Relaxed point defects in Zn2STe (R3m)

Each is one defect in a periodic cell, named by the atoms that it adds and removes. Nearby atoms may have rearranged, and its site needn't be the most stable one. Unless it was free, the lattice is the bulk crystal's, which may come from another functional.

One S vacancy (S11Te12Zn24, charge +2), loosely relaxed in r2SCAN:
47
Lattice="-8.1522 2.3533 -6.6583 -2.038 -8.2367 -6.6583 -10.1902 1.1767 6.6583" pbc="T T T"
Zn -10.166 -2.804 -10.172
Te -4.167 -7 -7.712
Te -10.188 -3.57 -7.734
Te -14.276 -3.513 -7.719
Te -6.092 -3.515 -7.72
Te -8.145 -0.113 -7.713
Zn -16.286 -4.757 -6.703
Zn -12.271 -4.699 -6.715
Zn -8.106 -4.68 -6.709
Zn -10.245 -1.214 -6.675
S -16.2 -4.701 -4.384
S -12.198 -4.737 -4.391
S -8.124 -4.697 -4.395
S -4.097 -4.644 -4.364
S -10.26 -1.282 -4.362
S -14.279 -1.185 -4.369
S -6.071 -1.224 -4.364
S -12.357 2.345 -4.366
Zn -14.19 -5.875 -3.726
Zn -6.149 -5.874 -3.66
Zn -10.14 -5.847 -3.737
Zn -12.299 -2.444 -3.72
Zn -8.159 -2.396 -3.66
Zn -16.267 -2.329 -3.673
Zn -4.058 -2.342 -3.709
Zn -14.385 1.164 -3.727
Zn -10.871 0.785 -3.526
Zn -5.468 0.836 -3.514
Te -10.121 -5.846 -1.075
Te -8.142 -2.366 -1.062
Te -4.068 -2.353 -1.073
Te -12.223 -2.327 -1.08
Te -14.243 1.17 -1.092
Te -10.171 1.187 -1.087
Te -6.149 1.2 -1.074
Zn -8.166 -0.038 -0.053
Zn -14.224 -3.473 -0.019
Zn -10.219 -3.492 -0.047
Zn -6.103 -3.523 -0.023
Zn -16.231 0.011 -0.022
Zn -12.21 0.016 -0.005
Zn -4.135 -0.032 -0.021
S -10.136 -3.439 2.274
S -12.212 0.014 2.315
S -8.168 0.051 2.27
Zn -10.151 -1.108 2.929
Zn -10.213 1.162 5.938

One S vacancy (S11Te12Zn24, charge -2), loosely relaxed in r2SCAN:
47
Lattice="-8.1522 2.3533 -6.6583 -2.038 -8.2367 -6.6583 -10.1902 1.1767 6.6583" pbc="T T T"
Zn -9.76 -5.657 -12.107
Zn -10.372 -3.726 -10.765
Te -10.161 -3.508 -7.907
Te -14.259 -3.525 -7.756
Te -6.117 -3.526 -7.78
Te -3.861 -7.17 -7.616
Te -8.138 0.241 -7.612
Zn -8.188 -4.725 -6.78
Zn -10.104 -1.175 -6.816
Zn -4.13 -4.781 -6.748
Zn -16.293 -4.68 -6.661
Zn -12.154 -4.61 -6.731
Zn -6.202 -1.178 -6.74
S -16.15 -4.663 -4.358
S -12.194 -4.721 -4.391
S -8.205 -4.736 -4.413
S -4.198 -4.635 -4.418
S -6.106 -1.311 -4.411
S -14.221 -1.155 -4.39
S -10.235 -1.249 -4.421
S -18.224 -1.075 -4.353
Zn -6.31 1.134 -4.112
Zn -16.278 -2.341 -3.768
Zn -6.142 -5.814 -3.738
Zn -12.245 -2.42 -3.703
Zn -8.1 -2.405 -3.735
Zn -4.095 -2.366 -3.749
Zn -14.338 1.194 -3.714
Zn -14.263 -5.873 -3.59
Zn -10.195 -5.881 -3.631
Zn -10.752 0.862 -3.582
Te -6.078 1.194 -1.244
Te -8.151 -2.338 -1.099
Te -4.055 -2.342 -1.097
Te -14.266 1.183 -1.06
Te -10.152 1.207 -1.078
Te -10.235 -5.906 -0.955
Te -12.226 -2.356 -1.049
Zn -4.031 0.071 -0.157
Zn -6.097 -3.511 -0.07
Zn -8.039 0.031 -0.074
Zn -10.164 -3.535 0.005
Zn -12.219 0.008 -0.012
S -4.173 0.003 2.234
S -12.22 -0.001 2.303
S -8.151 0.045 2.266
Zn -10.173 -1.19 3.068

One S vacancy (S11Te12Zn24, charge -1, atomic moments summing to 0.6 μB), loosely relaxed in r2SCAN:
47
Lattice="-8.1522 2.3533 -6.6583 -2.038 -8.2367 -6.6583 -10.1902 1.1767 6.6583" pbc="T T T"
Zn -9.828 -5.685 -12.302
Zn -10.169 -3.665 -10.683
Te -10.162 -3.526 -7.9
Te -14.253 -3.526 -7.761
Te -6.124 -3.531 -7.763
Te -3.86 -7.16 -7.561
Te -8.134 0.233 -7.571
Zn -8.187 -4.73 -6.767
Zn -10.132 -1.175 -6.813
Zn -16.28 -4.691 -6.671
Zn -12.171 -4.637 -6.736
Zn -6.18 -1.183 -6.728
S -12.202 -4.727 -4.394
S -8.182 -4.728 -4.417
S -4.115 -4.688 -4.405
S -10.25 -1.272 -4.433
S -14.26 -1.175 -4.39
S -6.115 -1.223 -4.399
S -16.191 -4.695 -4.346
S -18.279 -1.086 -4.346
Zn -6.214 1.261 -4.021
Zn -4.111 -2.379 -3.76
Zn -10.189 -5.884 -3.656
Zn -6.114 -5.829 -3.747
Zn -12.266 -2.422 -3.708
Zn -8.102 -2.386 -3.743
Zn -16.303 -2.349 -3.745
Zn -14.352 1.179 -3.718
Zn -14.229 -5.895 -3.578
Zn -10.79 0.832 -3.596
Te -6.095 1.198 -1.24
Te -12.229 -2.352 -1.058
Te -8.149 -2.338 -1.104
Te -4.071 -2.35 -1.11
Te -14.264 1.176 -1.066
Te -10.16 1.199 -1.101
Te -10.209 -5.893 -0.985
Zn -4.046 0.049 -0.156
Zn -14.311 -3.578 -0.074
Zn -6.107 -3.516 -0.065
Zn -8.065 0.02 -0.083
Zn -10.167 -3.519 -0.012
Zn -12.216 0.01 -0.009
S -4.192 -0.007 2.224
S -12.229 0.005 2.313
S -8.163 0.034 2.258
Zn -10.191 -1.138 3.065

One Te vacancy (S12Te11Zn24, charge +2), loosely relaxed in r2SCAN:
47
Lattice="-8.1522 2.3533 -6.6583 -2.038 -8.2367 -6.6583 -10.1902 1.1767 6.6583" pbc="T T T"
S -10.165 -5.871 -10.951
Zn -10.239 -3.507 -10.328
Te -14.353 -3.463 -7.76
Te -3.99 -7.008 -7.741
Te -10.215 -3.505 -7.708
Te -6.132 -3.539 -7.72
Te -8.067 0.045 -7.745
Zn -12.302 -4.683 -6.745
Zn -8.184 -4.728 -6.725
Zn -10.145 -1.141 -6.708
Zn -4.114 -4.682 -6.64
Zn -6.112 -1.22 -6.642
Zn -14.206 -1.136 -6.638
Zn -15.978 -4.899 -6.511
Zn -8.438 2.184 -6.502
S -12.226 -4.708 -4.391
S -8.182 -4.73 -4.379
S -10.174 -1.157 -4.379
S -12.206 2.353 -4.38
Zn -10.206 -5.889 -4.275
S -16.305 -4.706 -4.3
S -4.103 -4.709 -4.341
S -18.343 -1.175 -4.297
S -14.236 -1.167 -4.338
S -6.132 -1.201 -4.343
Zn -6.128 -5.925 -3.756
Zn -8.19 -2.35 -3.753
Zn -12.174 -2.335 -3.75
Zn -14.224 1.202 -3.754
Zn -14.242 -5.935 -3.713
Zn -4.1 -2.365 -3.695
Zn -16.26 -2.327 -3.69
Zn -6.117 1.117 -3.678
Zn -10.202 1.171 -3.673
Te -8.144 -2.463 -1.101
Te -12.252 -2.407 -1.097
Te -4.041 -2.333 -1.068
Te -6.104 1.14 -1.056
Te -14.32 1.192 -1.097
Te -10.202 1.169 -1.057
Zn -8.163 -0.074 -0.088
Zn -12.255 -0.015 -0.058
Zn -4.024 0.02 -0.05
Zn -10.21 -3.155 0.149
S -12.252 -0.01 2.276
S -8.152 0.006 2.266
Zn -10.226 -1.124 2.936

One Te vacancy (S12Te11Zn24, charge -2), loosely relaxed in r2SCAN:
47
Lattice="-8.1522 2.3533 -6.6583 -2.038 -8.2367 -6.6583 -10.1902 1.1767 6.6583" pbc="T T T"
S -10.126 -5.841 -10.996
Zn -10.136 -3.516 -10.378
Te -14.572 -3.606 -7.695
Te -6.146 -3.546 -7.691
Te -10.259 -3.445 -7.698
Te -3.783 -7.14 -7.634
Te -8.079 0.302 -7.631
Zn -8.234 -4.766 -6.766
Zn -17.063 -4.612 -6.711
Zn -12.396 -4.641 -6.731
Zn -10.077 -1.047 -6.71
S -12.221 -4.704 -4.37
S -8.173 -4.718 -4.397
S -4.079 -4.704 -4.371
S -14.281 -1.189 -4.412
S -6.111 -1.175 -4.373
S -10.176 -1.135 -4.371
S -12.184 2.345 -4.368
S -16.273 -4.701 -4.332
S -18.306 -1.148 -4.324
Zn -10.201 -5.897 -4.23
Zn -6.094 -5.907 -3.659
Zn -16.331 -2.38 -3.684
Zn -12.25 -2.298 -3.664
Zn -8.158 -2.323 -3.663
Zn -4.073 -2.346 -3.729
Zn -14.221 1.122 -3.658
Zn -10.111 1.224 -3.727
Zn -6.085 1.219 -3.716
Zn -14.304 -5.872 -3.588
Te -12.171 -2.358 -1.054
Te -4.089 -2.365 -1.064
Te -10.15 1.201 -1.057
Te -8.374 -2.576 -1.036
Te -6.074 1.066 -1.042
Te -14.241 1.226 -1.049
Zn -14.251 -3.553 -0.082
Zn -6.177 -3.559 -0.101
Zn -8.178 -0.174 -0.068
Zn -16.323 0.03 -0.085
Zn -3.911 0.023 -0.05
Zn -11.311 -6.528 0.001
Zn -10.495 -4.226 -0.033
Zn -12.236 -0.009 -0.043
S -12.214 0.006 2.311
S -8.144 -0.005 2.291
Zn -10.199 -1.213 3.077

One Te vacancy (S12Te11Zn24, charge +1, atomic moments summing to 0.6 μB), loosely relaxed in r2SCAN:
47
Lattice="-8.1522 2.3533 -6.6583 -2.038 -8.2367 -6.6583 -10.1902 1.1767 6.6583" pbc="T T T"
S -10.168 -5.871 -10.932
Zn -10.238 -3.504 -10.338
Te -14.35 -3.468 -7.762
Te -3.993 -7.01 -7.747
Te -10.21 -3.51 -7.705
Te -6.124 -3.536 -7.719
Te -8.07 0.045 -7.744
Zn -12.298 -4.686 -6.736
Zn -8.176 -4.722 -6.711
Zn -10.145 -1.142 -6.702
Zn -4.103 -4.681 -6.636
Zn -6.107 -1.213 -6.639
Zn -14.207 -1.139 -6.633
Zn -15.95 -4.912 -6.485
Zn -8.491 2.157 -6.47
S -12.236 -4.71 -4.388
S -8.168 -4.722 -4.373
S -10.175 -1.16 -4.376
S -12.208 2.352 -4.376
Zn -10.202 -5.895 -4.321
S -16.322 -4.702 -4.288
S -4.097 -4.706 -4.339
S -18.346 -1.187 -4.286
S -14.239 -1.166 -4.336
S -6.131 -1.198 -4.341
Zn -6.13 -5.917 -3.777
Zn -8.185 -2.359 -3.77
Zn -12.182 -2.344 -3.773
Zn -14.232 1.201 -3.766
Zn -14.249 -5.93 -3.741
Zn -4.103 -2.364 -3.714
Zn -16.261 -2.326 -3.704
Zn -6.121 1.115 -3.683
Zn -10.206 1.167 -3.684
Te -8.141 -2.452 -1.101
Te -12.239 -2.407 -1.099
Te -4.041 -2.329 -1.068
Te -14.311 1.196 -1.094
Te -10.2 1.169 -1.059
Te -6.106 1.149 -1.05
Zn -8.16 -0.066 -0.074
Zn -12.252 -0.018 -0.053
Zn -4.025 0.026 -0.043
Zn -10.198 -3.117 0.174
S -12.256 -0.014 2.279
S -8.156 -0.009 2.272
Zn -10.224 -1.131 2.921

One Te vacancy (S12Te11Zn24, charge -1, atomic moments summing to 0.5 μB), loosely relaxed in r2SCAN:
47
Lattice="-8.1522 2.3533 -6.6583 -2.038 -8.2367 -6.6583 -10.1902 1.1767 6.6583" pbc="T T T"
S -10.116 -5.836 -11.022
Zn -10.16 -3.523 -10.339
Te -3.792 -7.115 -7.678
Te -14.554 -3.579 -7.683
Te -6.152 -3.555 -7.688
Te -10.264 -3.44 -7.686
Te -8.05 0.274 -7.675
Zn -8.248 -4.769 -6.759
Zn -12.397 -4.661 -6.736
Zn -16.995 -4.485 -6.703
Zn -10.073 -1.035 -6.697
S -12.233 -4.698 -4.381
S -8.191 -4.735 -4.393
S -4.092 -4.715 -4.361
S -14.264 -1.176 -4.365
S -6.136 -1.18 -4.361
S -10.167 -1.132 -4.363
S -12.184 2.354 -4.363
S -16.31 -4.691 -4.35
S -18.333 -1.183 -4.347
Zn -10.22 -5.9 -4.239
Zn -14.31 -5.897 -3.651
Zn -6.103 -5.904 -3.664
Zn -16.332 -2.367 -3.67
Zn -4.099 -2.359 -3.734
Zn -8.167 -2.338 -3.668
Zn -10.113 1.227 -3.731
Zn -6.099 1.205 -3.684
Zn -12.225 -2.3 -3.647
Zn -14.218 1.154 -3.64
Te -4.075 -2.361 -1.07
Te -10.155 1.193 -1.072
Te -8.334 -2.582 -1.026
Te -12.145 -2.404 -1.021
Te -6.071 1.061 -1.028
Te -14.267 1.277 -1.019
Zn -14.264 -3.552 -0.065
Zn -6.136 -3.547 -0.052
Zn -8.187 -0.17 -0.075
Zn -16.321 0.007 -0.065
Zn -12.242 -0.008 -0.057
Zn -11.391 -6.575 -0.026
Zn -10.35 -4.238 -0.04
Zn -3.901 0.017 -0.038
S -12.243 -0.012 2.289
S -8.143 -0.006 2.278
Zn -10.217 -1.2 3.009

One interstitial S atom (S13Te12Zn24, charge -2), loosely relaxed in r2SCAN:
49
Lattice="-8.1522 2.3533 -6.6583 -2.038 -8.2367 -6.6583 -10.1902 1.1767 6.6583" pbc="T T T"
S -10.19 -5.88 -10.992
Zn -9.903 -3.572 -10.381
Te -4.085 -7.025 -7.719
Te -14.273 -3.53 -7.735
Te -10.145 -3.544 -7.725
Te -6.058 -3.497 -7.655
Te -8.131 -0.014 -7.735
Zn -16.302 -4.687 -6.669
Zn -12.224 -4.705 -6.726
Zn -10.169 -1.191 -6.697
Zn -8.209 2.325 -6.643
Zn -8.148 -4.703 -6.544
S -8.838 -5.092 -4.352
S -12.413 -4.688 -4.396
S -3.408 -4.624 -4.443
S -16.236 -4.53 -4.355
S -18.134 -1.204 -4.359
S -10.117 -1.217 -4.376
S -14.156 -1.129 -4.396
S -5.815 -0.678 -4.415
S -12.246 2.414 -4.365
S -6.231 -3.649 -4.243
Zn -10.681 -6.166 -3.674
Zn -14.354 -5.901 -3.725
Zn -6.617 -5.82 -3.689
Zn -8.258 -2.772 -3.705
Zn -4.26 -2.45 -3.748
Zn -12.154 -2.328 -3.74
Zn -14.222 1.196 -3.734
Zn -10.178 1.179 -3.704
Zn -6.013 1.433 -3.717
Zn -16.124 -2.254 -3.619
Te -8.144 -2.362 -1.082
Te -12.156 -2.337 -1.129
Te -4.032 -2.329 -1.076
Te -14.22 1.211 -1.113
Te -10.186 1.172 -1.079
Te -6.1 1.23 -1.054
Te -10.255 -5.924 -1.03
Zn -6.08 -3.516 -0.078
Zn -8.137 -0.001 -0.065
Zn -14.16 -3.501 0.036
Zn -10.163 -3.546 -0.015
Zn -12.228 -0.011 -0.015
Zn -4.086 0.02 -0.029
Zn -16.248 0.076 0.04
S -8.231 -0.167 2.263
S -12.18 0.041 2.284
Zn -10.262 -1.242 2.92

One interstitial S atom (S13Te12Zn24, charge -1, atomic moments summing to 0.7 μB), loosely relaxed in r2SCAN:
49
Lattice="-8.1522 2.3533 -6.6583 -2.038 -8.2367 -6.6583 -10.1902 1.1767 6.6583" pbc="T T T"
S -10.234 -5.86 -11.002
Zn -9.967 -3.566 -10.344
Te -8.166 0.003 -7.752
Te -4.123 -7.029 -7.688
Te -14.345 -3.574 -7.652
Te -10.201 -3.52 -7.728
Te -6.124 -3.523 -7.671
Zn -12.257 -4.707 -6.699
Zn -10.186 -1.164 -6.678
Zn -16.376 -4.715 -6.608
Zn -8.208 -4.729 -6.627
S -3.215 -4.365 -4.611
S -8.628 -4.883 -4.357
S -12.368 -4.655 -4.373
S -18.179 -1.172 -4.391
S -14.218 -1.166 -4.375
S -10.105 -1.165 -4.386
S -6.062 -0.908 -4.388
S -16.347 -4.639 -4.303
S -12.311 2.315 -4.346
S -5.771 -4.059 -4.165
Zn -12.123 -2.27 -3.787
Zn -10.527 -6.001 -3.692
Zn -14.339 -5.832 -3.69
Zn -7.714 -2.628 -3.685
Zn -4.093 -2.244 -3.716
Zn -14.314 1.144 -3.715
Zn -10.211 1.122 -3.709
Zn -6.153 1.303 -3.698
Zn -6.64 -6.063 -3.6
Zn -16.217 -2.301 -3.645
Te -12.147 -2.288 -1.186
Te -8.125 -2.37 -1.107
Te -4.068 -2.335 -1.069
Te -14.276 1.193 -1.077
Te -10.193 1.187 -1.073
Te -6.149 1.19 -1.059
Te -10.264 -5.91 -1.039
Zn -14.166 -3.464 -0.098
Zn -10.184 -3.535 -0.063
Zn -8.173 -0.025 -0.055
Zn -6.108 -3.536 -0.049
Zn -16.315 0.035 -0.022
Zn -12.239 0.019 -0.027
Zn -4.132 0.003 -0.009
Zn -0.071 -0.015 -0.003
S -8.229 -0.066 2.274
S -12.197 0.122 2.286
Zn -10.245 -1.195 2.92

One interstitial Te atom (S12Te13Zn24, charge -2), loosely relaxed in r2SCAN:
49
Lattice="-8.1522 2.3533 -6.6583 -2.038 -8.2367 -6.6583 -10.1902 1.1767 6.6583" pbc="T T T"
S -10.277 -5.939 -11.105
Zn -10.266 -3.66 -10.337
Te -10.282 -3.621 -7.717
Te -4.19 -7.05 -7.587
Te -14.28 -3.608 -7.643
Te -6.178 -3.566 -7.646
Te -8.191 -0.111 -7.588
Zn -10.282 -1.301 -6.69
Zn -8.244 -4.754 -6.631
Zn -16.352 -4.718 -6.634
Zn -4.137 -4.706 -6.558
Zn -14.404 -1.254 -6.585
Zn -6.136 -1.231 -6.556
Zn -12.25 -4.852 -6.467
S -11.24 -6.488 -5.264
S -10.264 -1.268 -4.387
S -12.346 2.328 -4.384
S -16.506 -4.685 -4.313
S -8.049 -4.641 -4.304
S -18.423 -1.367 -4.309
S -14.345 -1.229 -4.269
S -4.142 -4.776 -4.249
S -12.728 -4.235 -4.176
S -6.2 -1.192 -4.247
Zn -10.342 1.084 -3.955
Zn -6.257 1.179 -3.671
Zn -6.143 -5.956 -3.609
Zn -10.031 -5.763 -3.618
Zn -16.356 -2.389 -3.637
Zn -4.211 -2.437 -3.578
Zn -8.215 -2.334 -3.603
Zn -14.424 -5.569 -3.54
Zn -12.338 -2.159 -3.524
Zn -14.154 0.974 -3.523
Te -10.257 1.131 -1.468
Te -10.233 -5.903 -1.062
Te -6.238 1.147 -1.05
Te -8.227 -2.318 -0.982
Te -12.282 -2.356 -0.908
Te -4.188 -2.417 -0.942
Te -14.291 1.131 -0.911
Zn -12.107 0.064 -0.111
Zn -10.226 -3.561 0.027
Zn -4.233 -0.024 -0.029
Zn -8.275 0.061 0.201
S -7.995 -0.672 2.485
Te -12.182 0.027 2.457
Zn -9.997 -1.479 3.114
Zn -10.259 1.13 6.546

One interstitial Te atom (S12Te13Zn24, charge -1, atomic moments summing to 0.7 μB), loosely relaxed in r2SCAN:
49
Lattice="-8.1522 2.3533 -6.6583 -2.038 -8.2367 -6.6583 -10.1902 1.1767 6.6583" pbc="T T T"
S -10.276 -5.936 -11.065
Zn -10.279 -3.658 -10.294
Te -14.274 -3.609 -7.662
Te -10.268 -3.636 -7.655
Te -6.148 -3.549 -7.658
Te -4.184 -7.061 -7.618
Te -8.214 -0.087 -7.609
Zn -10.291 -1.278 -6.677
Zn -16.317 -4.726 -6.613
Zn -8.187 -4.731 -6.635
Zn -4.128 -4.725 -6.574
Zn -14.397 -1.259 -6.605
Zn -6.161 -1.211 -6.582
Zn -12.238 -4.9 -6.498
S -11.201 -6.532 -4.918
S -10.258 -1.211 -4.364
S -12.307 2.325 -4.367
S -4.125 -4.784 -4.262
S -16.503 -4.687 -4.299
S -7.958 -4.584 -4.32
S -12.733 -4.319 -4.287
S -18.445 -1.366 -4.294
S -14.345 -1.219 -4.287
S -6.203 -1.163 -4.27
Zn -10.282 1.136 -3.84
Zn -6.101 -5.957 -3.607
Zn -14.459 -5.64 -3.573
Zn -4.266 -2.456 -3.583
Zn -16.366 -2.381 -3.643
Zn -8.204 -2.285 -3.621
Zn -12.317 -2.197 -3.622
Zn -14.182 1.032 -3.612
Zn -6.252 1.177 -3.641
Zn -9.824 -5.629 -3.496
Te -10.28 1.125 -1.294
Te -10.206 -5.898 -0.996
Te -12.279 -2.417 -0.996
Te -8.223 -2.351 -1.025
Te -4.193 -2.42 -0.953
Te -14.35 1.17 -0.997
Te -6.24 1.158 -1.004
Zn -12.259 -0.016 -0.163
Zn -0.07 -0.032 -0.086
Zn -10.222 -3.543 0.046
Zn -4.209 -0.039 -0.024
Zn -8.307 0.049 0.116
S -8.092 -0.706 2.329
Te -12.256 -0.011 2.404
Zn -10.102 -1.474 3.096

One interstitial Zn atom (S12Te12Zn25, charge +2), loosely relaxed in r2SCAN:
49
Lattice="-8.1522 2.3533 -6.6583 -2.038 -8.2367 -6.6583 -10.1902 1.1767 6.6583" pbc="T T T"
S -10.208 -5.897 -11.052
Zn -10.18 -3.564 -10.385
Te -10.19 -3.55 -7.753
Te -4.094 -6.937 -7.731
Te -6.147 -3.554 -7.738
Te -14.255 -3.543 -7.733
Te -8.047 -0.076 -7.728
Zn -16.312 -4.684 -6.691
Zn -12.226 -4.703 -6.684
Zn -8.186 -4.731 -6.668
Zn -10.176 -1.25 -6.664
Zn -14.451 -1.288 -6.591
S -16.328 -4.675 -4.376
S -12.218 -4.684 -4.37
S -8.16 -4.719 -4.363
S -18.333 -1.21 -4.379
S -10.192 -1.172 -4.359
S -12.225 2.354 -4.362
S -4.082 -4.722 -4.335
S -14.258 -1.174 -4.32
S -6.14 -1.176 -4.334
Zn -14.276 -5.732 -3.798
Zn -10.193 -5.877 -3.729
Zn -6.15 -5.893 -3.714
Zn -12.219 -2.351 -3.714
Zn -8.185 -2.389 -3.717
Zn -4.193 -2.415 -3.728
Zn -16.296 -2.343 -3.726
Zn -14.251 1.184 -3.711
Zn -10.198 1.176 -3.706
Zn -6.132 1.2 -3.731
Zn -2.011 -1.165 -1.903
Te -10.181 -5.88 -1.099
Te -12.199 -2.349 -1.059
Te -8.151 -2.341 -1.08
Te -14.249 1.197 -1.058
Te -10.158 1.193 -1.062
Te -6.139 1.185 -1.098
Te -4.142 -2.389 -1.029
Zn -12.199 0.017 -0.103
Zn -12.19 -7.033 -0.044
Zn -10.17 -3.549 -0.038
Zn -8.145 -0.004 -0.023
Zn -4.144 0.051 -0.008
Zn -14.259 -3.323 0.052
Zn -16.122 -0.111 0.055
S -8.123 0.003 2.292
S -12.227 0.005 2.352
Zn -10.051 -1.266 2.864

S in place of one Zn atom (S13Te12Zn23, charge +2), loosely relaxed in r2SCAN:
48
Lattice="-8.1522 2.3533 -6.6583 -2.038 -8.2367 -6.6583 -10.1902 1.1767 6.6583" pbc="T T T"
S -10.185 -5.876 -10.753
Zn -10.211 -3.577 -10.313
Te -4.124 -7.001 -7.818
Te -8.132 -0.066 -7.822
Te -6.154 -3.551 -7.728
Te -14.341 -3.512 -7.725
Te -10.176 -3.442 -7.677
Zn -12.257 -4.655 -6.716
Zn -8.207 -4.74 -6.681
Zn -16.315 -4.768 -6.637
Zn -10.23 -1.117 -6.577
S -12.243 -4.675 -4.383
S -8.171 -4.723 -4.37
S -16.329 -4.704 -4.347
S -4.088 -4.712 -4.32
S -18.359 -1.191 -4.349
S -14.264 -1.176 -4.342
S -6.135 -1.181 -4.32
S -10.182 -1.14 -4.296
S -12.199 2.346 -4.3
Zn -14.268 -5.872 -3.876
Zn -10.215 -5.896 -3.935
Zn -6.135 -5.894 -3.717
Zn -8.175 -2.373 -3.717
Zn -4.106 -2.361 -3.703
Zn -16.3 -2.344 -3.741
Zn -12.223 -2.325 -3.71
Zn -14.242 1.169 -3.712
Zn -6.169 1.187 -3.664
Zn -10.134 1.214 -3.614
Te -10.154 -5.858 -1.209
Te -8.179 -2.424 -1.072
Te -4.075 -2.356 -1.056
Te -12.235 -2.327 -1.059
Te -14.251 1.16 -1.061
Te -6.027 1.145 -1.022
Te -10.144 1.202 -0.993
Zn -8.114 -0.053 -0.058
Zn -10.255 -3.506 0.019
Zn -6.118 -3.523 0.004
Zn -16.226 -0.024 0.049
Zn -12.188 0.024 0.004
Zn -14.242 -3.44 0.05
Zn -4.042 -0.071 0.077
S -12.24 -0.002 2.32
S -8.135 -0.023 2.274
Zn -10.185 -1.175 2.776
S -10.164 1.194 6.175

S in place of one Zn atom (S13Te12Zn23, charge +1, atomic moments summing to 0.7 μB), loosely relaxed in r2SCAN:
48
Lattice="-8.1522 2.3533 -6.6583 -2.038 -8.2367 -6.6583 -10.1902 1.1767 6.6583" pbc="T T T"
S -10.208 -5.889 -10.867
Zn -10.213 -3.629 -10.334
Te -4.205 -7.019 -7.808
Te -8.182 -0.132 -7.811
Te -14.288 -3.527 -7.714
Te -10.176 -3.46 -7.681
Te -6.11 -3.525 -7.725
Zn -12.226 -4.675 -6.672
Zn -8.167 -4.717 -6.708
Zn -14.278 -1.182 -6.655
Zn -16.285 -4.76 -6.642
Zn -10.26 -1.147 -6.558
S -16.347 -4.696 -4.357
S -8.13 -4.696 -4.394
S -18.361 -1.21 -4.357
S -12.238 -4.695 -4.344
S -4.081 -4.715 -4.32
S -14.265 -1.174 -4.339
S -10.186 -1.16 -4.279
S -6.128 -1.165 -4.322
S -12.211 2.344 -4.277
Zn -10.168 -5.869 -3.852
Zn -14.301 -5.864 -3.817
Zn -6.124 -5.886 -3.711
Zn -8.151 -2.362 -3.704
Zn -4.1 -2.359 -3.701
Zn -16.305 -2.346 -3.731
Zn -12.231 -2.344 -3.697
Zn -14.26 1.175 -3.695
Zn -6.216 1.216 -3.676
Zn -10.112 1.219 -3.624
Te -10.019 -5.785 -1.201
Te -8.157 -2.37 -1.056
Te -14.265 1.167 -1.053
Te -4.089 -2.358 -1.048
Te -12.236 -2.339 -1.049
Te -10.169 1.19 -0.99
Te -6.05 1.152 -1.022
Zn -14.239 -3.486 0.042
Zn -10.225 -3.486 0.014
Zn -16.259 0.004 0.038
Zn -12.219 0.015 0.007
Zn -8.125 -0.012 -0.013
Zn -4.09 -0.076 0.102
S -12.242 -0.003 2.322
S -8.149 -0.01 2.314
Zn -10.196 -1.207 2.839
S -10.157 1.194 5.823

Te in place of one Zn atom (S12Te13Zn23, charge +2), loosely relaxed in r2SCAN:
48
Lattice="-8.1522 2.3533 -6.6583 -2.038 -8.2367 -6.6583 -10.1902 1.1767 6.6583" pbc="T T T"
S -10.211 -5.887 -10.573
Zn -10.215 -3.511 -10.291
Te -4.245 -6.957 -7.86
Te -8.15 -0.206 -7.858
Te -14.279 -3.504 -7.735
Te -10.178 -3.473 -7.671
Te -6.119 -3.53 -7.746
Zn -16.262 -4.749 -6.679
Zn -12.245 -4.677 -6.713
Zn -8.16 -4.711 -6.71
Zn -10.264 -1.167 -6.571
S -16.342 -4.702 -4.385
S -12.246 -4.694 -4.385
S -8.135 -4.702 -4.402
S -18.358 -1.204 -4.383
S -14.267 -1.181 -4.359
S -4.084 -4.708 -4.334
S -10.194 -1.155 -4.292
S -6.127 -1.173 -4.331
S -12.219 2.339 -4.293
Zn -10.193 -5.876 -3.978
Zn -14.277 -5.88 -3.91
Zn -6.13 -5.893 -3.716
Zn -8.166 -2.369 -3.714
Zn -4.103 -2.36 -3.694
Zn -16.297 -2.347 -3.749
Zn -12.242 -2.344 -3.721
Zn -14.265 1.154 -3.719
Zn -10.219 1.166 -3.573
Zn -6.118 1.157 -3.632
Te -9.996 -5.77 -1.301
Te -8.14 -2.362 -1.077
Te -12.233 -2.35 -1.074
Te -4.061 -2.342 -1.051
Te -14.269 1.17 -1.075
Te -10.198 1.177 -0.966
Te -6.058 1.159 -1.011
Te -12.176 -7.037 -0.192
Zn -8.136 -0.011 -0.052
Zn -10.206 -3.471 -0.019
Zn -6.108 -3.518 -0.011
Zn -14.248 -3.448 0.034
Zn -16.229 -0.026 0.037
Zn -12.242 -0.004 0.002
Zn -4.101 -0.067 0.087
S -12.244 -0.012 2.317
S -8.145 -0.011 2.275
Zn -10.184 -1.181 2.755

Te in place of one Zn atom (S12Te13Zn23, charge +1, atomic moments summing to 0.6 μB), relaxed in r2SCAN:
48
Lattice="-8.1522 2.3533 -6.6583 -2.038 -8.2367 -6.6583 -10.1902 1.1767 6.6583" pbc="T T T"
S -10.225 -5.898 -10.671
Zn -10.215 -3.592 -10.308
Te -4.404 -6.926 -7.86
Te -8.206 -0.35 -7.863
Te -6.072 -3.502 -7.751
Te -14.209 -3.512 -7.723
Te -10.18 -3.502 -7.669
Zn -16.207 -4.725 -6.665
Zn -12.21 -4.719 -6.665
Zn -8.113 -4.685 -6.74
Zn -10.307 -1.211 -6.543
S -16.359 -4.693 -4.385
S -8.097 -4.676 -4.433
S -18.362 -1.232 -4.394
S -14.269 -1.176 -4.353
S -12.244 -4.713 -4.341
S -4.073 -4.709 -4.319
S -10.203 -1.172 -4.269
S -6.119 -1.165 -4.323
S -12.229 2.339 -4.266
Zn -10.154 -5.863 -3.917
Zn -14.312 -5.875 -3.848
Zn -6.12 -5.881 -3.712
Zn -12.251 -2.359 -3.704
Zn -8.148 -2.36 -3.707
Zn -4.098 -2.36 -3.68
Zn -16.305 -2.35 -3.749
Zn -14.28 1.162 -3.695
Zn -6.187 1.193 -3.656
Zn -10.165 1.188 -3.591
Te -9.782 -5.646 -1.316
Te -12.234 -2.365 -1.06
Te -8.114 -2.307 -1.064
Te -14.277 1.19 -1.052
Te -4.075 -2.345 -1.037
Te -10.235 1.154 -0.966
Te -6.086 1.173 -1.014
Zn -14.243 -3.476 0.049
Zn -6.117 -3.526 -0.011
Zn -10.174 -3.432 -0.017
Zn -16.25 0 0.042
Zn -12.273 -0.026 0.021
Zn -8.154 0.029 -0.009
Zn -4.164 -0.075 0.118
S -12.251 -0.016 2.335
S -8.166 -0.01 2.315
Zn -10.204 -1.23 2.807
Te -10.12 1.217 6.012
